Relaxed structures: Fm-3m Pt(111) on R-3m As(0001)

13 cells of Pt(111) on 7 of As(0001), with [4-1-3] along [41-50]; the film is strained by −0.7% and −0.7% in the plane and +1.2% along its normal. The learned potential PET-MAD placed the film on the substrate, for up to three pairs of terminations. DFT then relaxed up to 6 Å on each side of the interface, with the rest of the substrate held and the rest of the film rigid, and the same atoms of each slab alone.

The interface (As56Pt78), relaxed in r2SCAN+rVV10:
134
Lattice="-1.8827 9.7827 0 -7.5307 -6.5218 0 0 0 40.32" pbc="T T F"
As -7.526 -6.519 7.359
As -5.643 -3.258 7.359
As -7.526 0.003 7.359
As -3.76 0.003 7.359
As -5.643 3.264 7.359
As -1.878 3.264 7.359
As -3.76 6.525 7.359
As -7.527 -2.171 8.653
As -3.761 -2.171 8.653
As -5.644 1.09 8.653
As -1.879 1.09 8.653
As -7.527 4.351 8.653
As -3.761 4.351 8.653
As -1.879 7.612 8.653
As -7.53 -4.348 10.951
As -5.647 -1.087 10.951
As -1.882 -1.087 10.951
As -7.53 2.174 10.951
As -3.765 2.174 10.951
As -5.647 5.435 10.951
As -1.882 5.435 10.951
As -5.648 -3.261 12.23
As -7.531 0 12.23
As -3.765 0 12.23
As 0 0 12.23
As -5.648 3.261 12.23
As -1.883 3.261 12.23
As -3.765 6.522 12.23
As -7.531 -2.174 14.522
As -3.765 -2.174 14.522
As -5.648 1.087 14.522
As -1.883 1.087 14.522
As -7.531 4.348 14.522
As -3.765 4.348 14.522
As -1.883 7.609 14.522
As -7.555 -4.339 15.81
As -1.889 -1.108 15.81
As -7.518 2.183 15.805
As -3.782 2.176 15.802
As -5.644 5.445 15.805
As -1.883 5.419 15.803
As -5.659 -1.087 15.872
As -5.638 -3.339 17.898
As -7.579 0.035 17.907
As -3.69 0.043 17.901
As -5.575 3.289 18.03
As -1.93 3.305 18.035
As -3.765 6.452 18.035
As -9.403 3.25 18.278
As -3.818 -2.157 19.108
As -7.472 -2.137 19.115
As -5.623 1.027 19.117
As -1.839 1.192 19.503
As -7.441 4.249 19.501
As -1.99 7.575 19.515
As -3.76 4.34 19.617
Pt -4.314 -2.03 21.421
Pt -7.104 -1.811 21.433
Pt -5.521 0.496 21.428
Pt -2.754 0.232 21.549
Pt -1.141 2.455 21.543
Pt -6.695 2.989 21.534
Pt -3.455 7.532 21.543
Pt -5.933 -4.289 21.557
Pt -8.249 0.721 21.567
Pt -3.917 2.743 21.561
Pt -2.31 4.988 21.57
Pt -5.058 5.252 21.568
Pt -1.88 9.754 21.673
Pt -5.646 -1.086 23.721
Pt -4.48 -3.574 23.841
Pt -7.23 -3.356 23.846
Pt -2.899 -1.33 23.844
Pt -8.388 -0.864 23.848
Pt -4.073 1.168 23.841
Pt -6.81 1.412 23.847
Pt -1.31 0.914 23.936
Pt -2.463 3.413 23.897
Pt -5.222 3.681 23.894
Pt -7.96 3.927 23.938
Pt -3.619 5.94 23.897
Pt -2.026 8.177 23.942
Pt -5.799 -2.627 26.114
Pt -4.226 -0.4 26.116
Pt -6.944 -0.148 26.117
Pt -5.374 2.114 26.142
Pt -1.015 4.123 26.139
Pt -4.934 6.893 26.141
Pt -7.397 -4.889 26.178
Pt -1.469 -0.648 26.179
Pt -2.637 1.858 26.161
Pt -8.104 2.368 26.181
Pt -3.776 4.376 26.168
Pt -6.522 4.651 26.158
Pt -2.164 6.622 26.159
Pt -5.953 -4.195 28.419
Pt -4.36 -1.937 28.419
Pt -7.112 -1.687 28.419
Pt -0.015 0.069 28.419
Pt -2.767 0.32 28.419
Pt -5.519 0.571 28.419
Pt -8.27 0.822 28.419
Pt -1.174 2.578 28.419
Pt -3.926 2.829 28.419
Pt -6.677 3.079 28.419
Pt -2.333 5.086 28.419
Pt -5.084 5.337 28.419
Pt -3.491 7.595 28.419
Pt -4.505 -3.525 30.694
Pt -7.256 -3.274 30.694
Pt -2.912 -1.267 30.694
Pt -5.663 -1.016 30.694
Pt -8.415 -0.766 30.694
Pt -1.318 0.99 30.694
Pt -4.07 1.241 30.694
Pt -6.822 1.492 30.694
Pt -2.477 3.499 30.694
Pt -5.229 3.75 30.694
Pt -7.98 4 30.694
Pt -3.636 6.007 30.694
Pt -2.043 8.264 30.694
Pt -7.404 -4.86 33.008
Pt -5.811 -2.602 33.008
Pt -1.466 -0.596 33.008
Pt -4.218 -0.345 33.008
Pt -6.97 -0.094 33.008
Pt -2.625 1.913 33.008
Pt -5.377 2.164 33.008
Pt -8.128 2.415 33.008
Pt -1.032 4.17 33.008
Pt -3.784 4.421 33.008
Pt -6.535 4.672 33.008
Pt -2.191 6.679 33.008
Pt -4.942 6.93 33.008

The strained slab of Fm-3m Pt(111) alone (Pt78), relaxed in r2SCAN+rVV10:
78
Lattice="-1.8827 9.7827 0 -7.5307 -6.5218 0 0 0 25.6" pbc="T T F"
Pt -5.927 -4.278 7.105
Pt -4.334 -2.021 7.105
Pt -7.086 -1.77 7.105
Pt -2.741 0.237 7.106
Pt -5.493 0.488 7.106
Pt -8.245 0.738 7.105
Pt -1.148 2.494 7.105
Pt -3.9 2.745 7.106
Pt -6.651 2.996 7.105
Pt -9.403 3.247 7.105
Pt -2.307 5.003 7.105
Pt -5.059 5.253 7.105
Pt -3.465 7.511 7.105
Pt -4.491 -3.609 9.408
Pt -7.242 -3.358 9.407
Pt -2.898 -1.351 9.408
Pt -5.649 -1.1 9.407
Pt -8.401 -0.849 9.407
Pt -1.305 0.907 9.408
Pt -4.056 1.157 9.408
Pt -6.808 1.409 9.408
Pt -2.463 3.415 9.408
Pt -5.215 3.666 9.408
Pt -7.966 3.917 9.408
Pt -3.622 5.923 9.407
Pt -2.029 8.181 9.407
Pt -7.387 -4.955 11.674
Pt -5.794 -2.698 11.674
Pt -1.449 -0.691 11.673
Pt -4.201 -0.44 11.674
Pt -6.952 -0.189 11.674
Pt -2.608 1.817 11.674
Pt -5.359 2.068 11.674
Pt -8.111 2.319 11.674
Pt -1.015 4.075 11.673
Pt -3.767 4.326 11.674
Pt -6.518 4.577 11.674
Pt -2.174 6.583 11.673
Pt -4.925 6.834 11.674
Pt -5.933 -4.279 13.937
Pt -4.34 -2.021 13.937
Pt -7.091 -1.77 13.937
Pt -2.747 0.236 13.937
Pt -5.498 0.487 13.937
Pt -8.25 0.738 13.937
Pt -1.154 2.494 13.937
Pt -3.906 2.745 13.937
Pt -6.657 2.995 13.937
Pt -9.409 3.246 13.937
Pt -2.312 5.002 13.937
Pt -5.064 5.253 13.937
Pt -3.471 7.511 13.937
Pt -4.484 -3.609 16.211
Pt -7.236 -3.358 16.211
Pt -2.891 -1.351 16.211
Pt -5.643 -1.1 16.211
Pt -8.395 -0.85 16.211
Pt -1.298 0.906 16.211
Pt -4.05 1.157 16.211
Pt -6.802 1.408 16.211
Pt -2.457 3.415 16.211
Pt -5.208 3.666 16.211
Pt -7.96 3.916 16.211
Pt -3.616 5.923 16.211
Pt -2.022 8.181 16.211
Pt -7.384 -4.944 18.525
Pt -5.791 -2.686 18.525
Pt -1.446 -0.68 18.525
Pt -4.198 -0.429 18.525
Pt -6.949 -0.178 18.525
Pt -2.605 1.829 18.525
Pt -5.357 2.08 18.525
Pt -8.108 2.331 18.525
Pt -1.012 4.086 18.525
Pt -3.764 4.337 18.525
Pt -6.515 4.588 18.525
Pt -2.17 6.595 18.525
Pt -4.922 6.846 18.525
